Relaxed structures: P21/m HfSe3(101) on P4/nmm WO3(001)

2 cells of HfSe3(101) on 3 of WO3(001), with [010] along [110]; the film is strained by +0.7% and −2.2% in the plane and +0.8% along its normal. The learned potential PET-MAD placed the film on the substrate, for up to three pairs of terminations. DFT then relaxed up to 6 Å on each side of the interface, with the rest of the substrate held and the rest of the film rigid, and the same atoms of each slab alone.

The interface (20 Hf, 108 O, 60 Se and 36 W atoms), relaxed in r2SCAN+rVV10:
224
Lattice="5.3025 5.3025 0 -10.6049 5.3025 0 0 0 60.48" pbc="T T F"
O 0 2.65 7.094
O -5.303 7.953 7.094
O 0 7.953 7.094
W -5.297 2.653 8.778
W 0.006 2.653 8.778
W -5.297 7.955 8.778
O -6.662 3.998 9.043
O -3.957 4.006 9.043
O -1.36 3.998 9.043
O 1.346 4.006 9.043
O 3.942 3.998 9.043
O -3.957 9.309 9.043
O -1.353 1.298 9.055
O -9.254 6.601 9.053
O -6.656 6.601 9.055
O -3.952 6.601 9.053
O -1.353 6.601 9.055
O 1.351 6.601 9.053
W -7.949 5.304 9.47
W -2.647 5.304 9.47
W 2.656 5.304 9.47
O -5.305 2.655 11.101
O -0.003 2.655 11.101
O -5.305 7.958 11.101
O -7.952 5.3 11.187
O -2.65 5.3 11.187
O 2.653 5.3 11.187
W -5.302 2.651 12.856
W 0 2.651 12.856
W -5.302 7.954 12.856
O -1.326 1.326 13.113
O 1.326 1.326 13.113
O -6.628 3.977 13.113
O -3.977 3.977 13.113
O -1.326 3.977 13.113
O 1.326 3.977 13.113
O 3.977 3.977 13.113
O -6.628 6.628 13.113
O -3.977 6.628 13.113
O -1.326 6.628 13.113
O 1.326 6.628 13.113
O -3.977 9.279 13.113
W -7.954 5.303 13.369
W -2.651 5.303 13.369
W 2.651 5.303 13.369
O -5.302 2.651 15.023
O 0 2.651 15.023
O -5.302 7.954 15.023
O -7.954 5.303 15.122
O -2.651 5.303 15.122
O 2.651 5.303 15.122
W -5.302 2.651 16.776
W 0 2.651 16.776
W -5.302 7.954 16.776
O -1.326 1.326 17.033
O 1.326 1.326 17.033
O -6.628 3.977 17.033
O -3.977 3.977 17.033
O -1.326 3.977 17.033
O 1.326 3.977 17.033
O 3.977 3.977 17.033
O -6.628 6.628 17.033
O -3.977 6.628 17.033
O -1.326 6.628 17.033
O 1.326 6.628 17.033
O -3.977 9.279 17.033
W -7.954 5.303 17.289
W -2.651 5.303 17.289
W 2.651 5.303 17.289
O -5.302 2.651 18.944
O 0 2.651 18.944
O -5.302 7.954 18.944
O -7.954 5.303 19.043
O -2.651 5.303 19.043
O 2.651 5.303 19.043
W -5.302 2.651 20.697
W 0 2.651 20.697
W -5.302 7.954 20.697
O -1.326 1.326 20.953
O 1.326 1.326 20.953
O -6.628 3.977 20.953
O -3.977 3.977 20.953
O -1.326 3.977 20.953
O 1.326 3.977 20.953
O 3.977 3.977 20.953
O -6.628 6.628 20.953
O -3.977 6.628 20.953
O -1.326 6.628 20.953
O 1.326 6.628 20.953
O -3.977 9.279 20.953
W -7.954 5.303 21.21
W -2.651 5.303 21.21
W 2.651 5.303 21.21
O -5.302 2.651 22.864
O 0 2.651 22.864
O -5.302 7.954 22.864
O -7.954 5.303 22.963
O -2.651 5.303 22.963
O 2.651 5.303 22.963
W -5.302 2.651 24.617
W 0 2.651 24.617
W -5.302 7.954 24.617
O -1.326 1.326 24.874
O 1.326 1.326 24.874
O -6.628 3.977 24.874
O -3.977 3.977 24.874
O -1.326 3.977 24.874
O 1.326 3.977 24.874
O 3.977 3.977 24.874
O -6.628 6.628 24.874
O -3.977 6.628 24.874
O -1.326 6.628 24.874
O 1.326 6.628 24.874
O -3.977 9.279 24.874
W 2.653 5.302 25.12
W -7.952 5.301 25.168
W -2.652 5.303 25.18
O -5.368 2.7 26.809
O -0.016 2.657 26.785
O -5.263 7.922 26.823
O -7.95 5.299 26.911
O -2.653 5.304 26.934
O 2.667 5.295 26.872
W 0.012 2.661 28.508
W -5.287 7.946 28.546
W -0.025 7.953 28.531
O 1.294 3.979 28.809
O 1.31 6.679 28.791
O -1.288 1.343 28.858
O -6.608 9.242 28.906
O 1.308 1.373 28.959
O -6.618 3.95 28.985
O -1.316 3.943 28.996
O -4.016 3.969 28.998
W 2.659 5.32 29.037
O -6.586 6.642 28.959
O -1.302 6.636 28.989
O -3.976 6.652 29.028
O -4.008 9.267 28.96
W -7.953 5.311 29.243
W -2.655 5.277 29.277
O 2.561 5.375 30.733
O -7.943 5.302 30.933
O -2.641 5.267 31.013
Se 0.69 1.916 32.35
Se -2.592 2.472 32.401
Se 0.144 5.206 32.404
Se 3.626 4.283 32.454
Se -5.136 4.997 33.025
Se -2.381 7.752 33.028
Hf -2.372 4.988 33.28
Hf 0.346 7.571 33.569
Hf -1.02 0.982 34.227
Hf 1.629 3.631 34.226
Se -8.872 6.187 34.194
Se -6.263 8.88 34.568
Se -4.31 4.377 35.146
Se -1.762 6.923 35.147
Se -0.867 3.479 35.291
Se 1.803 6.111 35.366
Se -7.747 5.03 36.79
Se -5.059 7.644 36.771
Se -0.538 0.526 37.029
Se 2.086 3.149 37.029
Se -3.1 3.039 38.06
Hf -0.362 2.978 38.127
Hf 2.289 5.629 38.127
Se -0.449 5.69 38.06
Se -6.777 4.109 38.736
Hf -6.869 6.813 38.671
Se -4.126 6.761 38.736
Hf -4.218 9.464 38.671
Se 1.271 1.332 39.787
Se 3.922 3.984 39.787
Se -2.138 2.12 40.014
Se 0.513 4.771 40.014
Se -5.613 2.88 41.225
Se -2.962 5.532 41.225
Se -6.366 6.321 41.447
Se -3.715 8.972 41.447
Se -0.964 0.903 42.497
Se 1.687 3.554 42.497
Hf -8.832 6.144 42.564
Hf -6.18 8.796 42.564
Hf -4.734 4.677 43.108
Hf -2.082 7.328 43.108
Se -1.991 4.625 43.173
Se 0.661 7.276 43.173
Se -7.198 4.499 44.224
Se -4.547 7.15 44.224
Se -7.956 7.938 44.451
Se -5.305 10.589 44.451
Se -0.826 3.396 45.662
Se 1.825 6.047 45.662
Se -4.231 4.185 45.885
Se -1.579 6.837 45.885
Se -6.782 6.721 46.935
Se -4.131 9.372 46.935
Hf -6.696 4.009 47.001
Hf -4.045 6.66 47.001
Hf -2.598 2.541 47.546
Hf 0.053 5.193 47.546
Se 0.145 2.489 47.61
Se 2.796 5.141 47.61
Se -2.416 5.015 48.671
Se 0.235 7.666 48.671
Se -5.818 5.783 48.868
Se -3.166 8.434 48.868
Se -9.193 6.496 50.181
Se -6.542 9.147 50.181
Se -2.111 2.065 50.283
Se 0.54 4.716 50.283
Hf -1.897 4.498 51.494
Se -4.635 4.586 51.468
Hf 0.754 7.149 51.494
Se -1.984 7.237 51.468
Hf -0.589 0.54 51.918
Hf 2.062 3.191 51.918
Se -8.449 5.745 52.29
Se -5.798 8.396 52.29
Se -0.258 2.861 53.172
Se 2.393 5.513 53.172
Se -3.655 3.608 53.378
Se -1.003 6.26 53.378

The strained slab of P21/m HfSe3(101) alone (20 Hf and 60 Se atoms), relaxed in r2SCAN+rVV10:
80
Lattice="5.3025 5.3025 0 -10.6049 5.3025 0 0 0 34.56" pbc="T T F"
Se 0.666 1.937 6.747
Se 3.317 4.588 6.747
Se -2.7 2.655 6.94
Se -0.048 5.306 6.94
Se -5.117 5.069 7.801
Se -2.466 7.721 7.801
Hf -2.371 4.976 8.197
Hf 0.28 7.627 8.197
Hf -1.077 1.032 8.631
Hf 1.575 3.684 8.631
Se -8.942 6.25 8.642
Se -6.291 8.902 8.642
Se -0.855 3.461 9.839
Se 1.797 6.112 9.839
Se -4.381 4.337 9.925
Se -1.73 6.988 9.925
Se -7.763 5.044 11.246
Se -5.112 7.695 11.246
Se -0.555 0.511 11.446
Se 2.096 3.163 11.446
Se -3.107 3.044 12.508
Se -0.456 5.695 12.508
Hf -0.369 2.983 12.575
Hf 2.282 5.634 12.575
Hf -6.877 6.818 13.119
Hf -4.225 9.469 13.119
Se -6.785 4.115 13.183
Se -4.133 6.766 13.183
Se 1.264 1.338 14.235
Se 3.915 3.989 14.235
Se -2.145 2.126 14.462
Se 0.506 4.777 14.462
Se -5.62 2.886 15.672
Se -2.969 5.537 15.672
Se -6.373 6.326 15.895
Se -3.722 8.978 15.895
Se -0.971 0.908 16.945
Se 1.68 3.559 16.945
Hf -8.839 6.15 17.012
Hf -6.188 8.801 17.012
Se -1.998 4.63 17.621
Hf -4.741 4.682 17.556
Hf -2.09 7.333 17.556
Se 0.653 7.282 17.621
Se -7.205 4.505 18.672
Se -4.554 7.156 18.672
Se 2.641 2.641 18.899
Se 5.293 5.292 18.899
Se -0.833 3.401 20.11
Se 1.818 6.053 20.11
Se -4.238 4.191 20.332
Se -1.587 6.842 20.332
Hf -6.703 4.014 21.449
Se -6.789 6.726 21.382
Hf -4.052 6.665 21.449
Se -4.138 9.378 21.382
Hf -2.605 2.547 21.993
Hf 0.046 5.198 21.993
Se 0.138 2.495 22.058
Se 2.789 5.146 22.058
Se -2.423 5.02 23.119
Se 0.228 7.671 23.119
Se -5.825 5.788 23.316
Se -3.174 8.439 23.316
Se -9.2 6.501 24.629
Se -6.549 9.153 24.629
Se -2.119 2.07 24.73
Se 0.532 4.721 24.73
Hf -1.904 4.504 25.942
Se -4.642 4.591 25.916
Se -1.991 7.242 25.916
Hf 0.747 7.155 25.942
Hf -0.596 0.545 26.366
Hf 2.055 3.197 26.366
Se -8.456 5.75 26.738
Se -5.805 8.402 26.738
Se -0.265 2.866 27.619
Se 2.386 5.518 27.619
Se -3.662 3.614 27.825
Se -1.011 6.265 27.825

The interface (20 Hf, 108 O, 60 Se and 36 W atoms), relaxed in r2SCAN+rVV10:
224
Lattice="5.3025 5.3025 0 -10.6049 5.3025 0 0 0 64" pbc="T T F"
O 0 2.65 6.857
O -5.303 7.953 6.857
O 0 7.953 6.857
W -5.297 2.653 8.542
W 0.006 2.653 8.542
W -5.297 7.955 8.542
O -1.353 1.298 8.818
O -6.662 3.998 8.806
O -3.957 4.006 8.806
O -1.36 3.998 8.806
O 1.346 4.006 8.806
O 3.942 3.998 8.806
O -9.254 6.601 8.816
O -6.656 6.601 8.818
O -3.952 6.601 8.816
O -1.353 6.601 8.818
O 1.351 6.601 8.816
O -3.957 9.309 8.806
W -7.949 5.304 9.233
W -2.647 5.304 9.233
W 2.656 5.304 9.233
O -5.305 2.655 10.864
O -0.003 2.655 10.864
O -5.305 7.958 10.864
O -7.952 5.3 10.95
O -2.65 5.3 10.95
O 2.653 5.3 10.95
W -5.302 2.651 12.619
W 0 2.651 12.619
W -5.302 7.954 12.619
O -1.326 1.326 12.876
O 1.326 1.326 12.876
O -6.628 3.977 12.876
O -3.977 3.977 12.876
O -1.326 3.977 12.876
O 1.326 3.977 12.876
O 3.977 3.977 12.876
O -6.628 6.628 12.876
O -3.977 6.628 12.876
O -1.326 6.628 12.876
O 1.326 6.628 12.876
O -3.977 9.279 12.876
W -7.954 5.303 13.132
W -2.651 5.303 13.132
W 2.651 5.303 13.132
O -5.302 2.651 14.786
O 0 2.651 14.786
O -5.302 7.954 14.786
O -7.954 5.303 14.885
O -2.651 5.303 14.885
O 2.651 5.303 14.885
W -5.302 2.651 16.539
W 0 2.651 16.539
W -5.302 7.954 16.539
O -1.326 1.326 16.796
O 1.326 1.326 16.796
O -6.628 3.977 16.796
O -3.977 3.977 16.796
O -1.326 3.977 16.796
O 1.326 3.977 16.796
O 3.977 3.977 16.796
O -6.628 6.628 16.796
O -3.977 6.628 16.796
O -1.326 6.628 16.796
O 1.326 6.628 16.796
O -3.977 9.279 16.796
W -7.954 5.303 17.052
W -2.651 5.303 17.052
W 2.651 5.303 17.052
O -5.302 2.651 18.707
O 0 2.651 18.707
O -5.302 7.954 18.707
O -7.954 5.303 18.806
O -2.651 5.303 18.806
O 2.651 5.303 18.806
W -5.302 2.651 20.46
W 0 2.651 20.46
W -5.302 7.954 20.46
O -1.326 1.326 20.716
O 1.326 1.326 20.716
O -6.628 3.977 20.716
O -3.977 3.977 20.716
O -1.326 3.977 20.716
O 1.326 3.977 20.716
O 3.977 3.977 20.716
O -6.628 6.628 20.716
O -3.977 6.628 20.716
O -1.326 6.628 20.716
O 1.326 6.628 20.716
O -3.977 9.279 20.716
W -7.954 5.303 20.973
W -2.651 5.303 20.973
W 2.651 5.303 20.973
O -5.302 2.651 22.627
O 0 2.651 22.627
O -5.302 7.954 22.627
O -7.954 5.303 22.726
O -2.651 5.303 22.726
O 2.651 5.303 22.726
W -5.302 2.651 24.38
W 0 2.651 24.38
W -5.302 7.954 24.38
O -1.326 1.326 24.637
O 1.326 1.326 24.637
O -6.628 3.977 24.637
O -3.977 3.977 24.637
O -1.326 3.977 24.637
O 1.326 3.977 24.637
O 3.977 3.977 24.637
O -6.628 6.628 24.637
O -3.977 6.628 24.637
O -1.326 6.628 24.637
O 1.326 6.628 24.637
O -3.977 9.279 24.637
W -7.955 5.303 24.922
W -2.651 5.303 24.926
W 2.651 5.303 24.923
O 0.016 2.636 26.579
O 0.009 7.943 26.55
O -5.312 7.964 26.576
O -7.966 5.315 26.666
O -2.65 5.301 26.67
O 2.657 5.297 26.669
W 0.004 2.651 28.302
W -5.305 7.96 28.302
W -0.004 7.951 28.274
O -6.603 3.95 28.636
O -1.298 1.341 28.703
O -4.001 3.947 28.711
O -1.295 3.943 28.722
O 1.308 3.954 28.7
O -1.296 6.647 28.707
O -6.605 6.65 28.695
O -4.003 6.656 28.727
O 1.306 6.65 28.669
O -6.606 9.254 28.749
O -4.001 9.26 28.689
O 1.298 1.355 28.782
W -7.945 5.298 28.971
W -2.658 5.302 29
W 2.645 5.313 28.974
O -7.863 5.21 30.654
O -2.652 5.301 30.685
O 2.592 5.363 30.669
Se 2.667 2.677 32.019
Se -5.336 10.568 32.019
Se -6.726 6.7 33.593
Se -4.057 9.366 33.6
Hf 1.182 1.456 34.02
Hf 3.826 4.115 34.031
Se -1.311 1.307 34.956
Se 1.333 3.95 34.958
Se -5.435 5.411 36.292
Se -2.783 8.061 36.292
Se -8.815 6.152 36.583
Se -6.163 8.802 36.587
Hf -0.708 0.7 37.647
Se -0.781 3.416 37.615
Hf 1.942 3.351 37.648
Se 1.871 6.066 37.614
Se -4.443 4.428 38.191
Hf -7.18 4.508 38.197
Se -1.792 7.08 38.193
Hf -4.529 7.16 38.197
Se -7 6.975 39.312
Se -4.349 9.626 39.312
Se 0.196 2.46 39.539
Se 2.847 5.112 39.539
Se -3.279 3.22 40.749
Se -0.628 5.872 40.749
Se -6.684 4.01 40.972
Se -4.032 6.661 40.972
Se -9.235 6.545 42.022
Se -6.584 9.197 42.022
Hf -6.498 6.484 42.089
Hf -3.846 9.136 42.089
Hf -2.4 5.017 42.633
Hf 0.251 7.668 42.633
Se -2.308 2.314 42.697
Se 0.343 4.965 42.697
Se -4.864 4.839 43.749
Se -2.213 7.491 43.749
Se -8.274 5.627 43.976
Se -5.622 8.278 43.976
Se -1.143 1.085 45.187
Se 1.508 3.736 45.187
Se -1.897 4.525 45.409
Se 0.755 7.177 45.409
Hf -4.362 4.349 46.526
Se -7.1 4.41 46.459
Hf -1.711 7 46.526
Se -4.448 7.061 46.459
Se -0.172 0.178 47.135
Se 2.479 2.829 47.135
Hf -0.264 2.881 47.07
Hf 2.387 5.533 47.07
Se -2.728 2.704 48.186
Se -0.077 5.355 48.186
Se -6.138 3.491 48.413
Se -3.487 6.143 48.413
Se -6.961 6.903 49.624
Se -4.31 9.554 49.624
Se 0.239 2.39 49.846
Se 2.89 5.041 49.846
Hf -2.238 2.209 50.957
Hf 0.413 4.86 50.957
Se -2.318 4.95 50.952
Se 0.333 7.602 50.952
Se -5.978 5.942 51.534
Hf -8.706 6.013 51.503
Se -3.327 8.593 51.534
Hf -6.055 8.664 51.503
Se -0.603 0.563 52.57
Se 2.049 3.214 52.57
Se -1.349 3.965 52.856
Se 1.303 6.616 52.856
Se -8.127 5.44 54.225
Se -5.476 8.091 54.225
Hf -7.967 7.927 55.143
Hf -5.316 10.578 55.143
Se -0.075 2.695 55.534
Se 2.576 5.346 55.534
Se 1.133 1.471 57.158
Se 3.784 4.122 57.158

The strained slab of P21/m HfSe3(101) alone (20 Hf and 60 Se atoms), relaxed in r2SCAN+rVV10:
80
Lattice="5.3025 5.3025 0 -10.6049 5.3025 0 0 0 38.4" pbc="T T F"
Se -7.912 7.893 6.617
Se -5.259 10.543 6.617
Se -6.685 6.674 8.229
Se -4.034 9.325 8.23
Hf 1.208 1.427 8.643
Hf 3.859 4.078 8.643
Se -1.283 1.269 9.561
Se 1.368 3.92 9.561
Se -5.419 5.389 10.919
Se -2.768 8.04 10.919
Se -8.794 6.128 11.204
Se -6.143 8.78 11.204
Se -0.759 3.392 12.232
Se 1.892 6.043 12.232
Hf -0.687 0.675 12.271
Hf 1.964 3.327 12.271
Se -4.423 4.407 12.817
Hf -7.161 4.486 12.825
Hf -4.51 7.138 12.825
Se -1.771 7.059 12.818
Se -6.983 6.955 13.933
Se -4.331 9.606 13.933
Se 0.213 2.44 14.16
Se 2.864 5.091 14.16
Se -3.262 3.2 15.37
Se -0.611 5.852 15.37
Se -6.667 3.99 15.593
Se -4.015 6.641 15.593
Se -9.218 6.525 16.643
Se -6.567 9.177 16.643
Hf -6.481 6.464 16.71
Hf -3.829 9.116 16.71
Se -2.291 2.294 17.319
Se 0.36 4.945 17.319
Hf -2.383 4.997 17.254
Hf 0.269 7.648 17.254
Se -4.847 4.819 18.37
Se -2.196 7.47 18.37
Se -8.257 5.607 18.597
Se -5.605 8.258 18.597
Se -1.126 1.065 19.808
Se 1.525 3.716 19.808
Se -1.88 4.505 20.03
Se 0.772 7.157 20.03
Hf -4.345 4.329 21.147
Se -7.082 4.39 21.08
Se -4.431 7.041 21.08
Hf -1.694 6.98 21.147
Hf -0.247 2.861 21.691
Hf 2.404 5.513 21.691
Se -0.155 0.158 21.756
Se 2.496 2.809 21.756
Se -2.711 2.684 22.807
Se -0.06 5.335 22.807
Se -6.121 3.471 23.034
Se -3.47 6.122 23.034
Se -6.944 6.883 24.245
Se -4.293 9.534 24.245
Se 0.256 2.37 24.468
Se 2.907 5.021 24.468
Hf -2.221 2.189 25.578
Hf 0.43 4.84 25.578
Se -2.301 4.93 25.573
Se 0.35 7.582 25.573
Hf -8.689 5.993 26.124
Hf -6.038 8.644 26.124
Se -5.961 5.921 26.155
Se -3.31 8.573 26.155
Se -0.586 0.543 27.191
Se 2.066 3.194 27.191
Se -1.332 3.945 27.477
Se 1.32 6.596 27.477
Se -8.11 5.42 28.846
Se -5.459 8.071 28.846
Hf -7.95 7.907 29.764
Hf -5.299 10.558 29.764
Se -0.058 2.675 30.155
Se 2.593 5.326 30.155
Se 1.15 1.451 31.779
Se 3.801 4.102 31.779
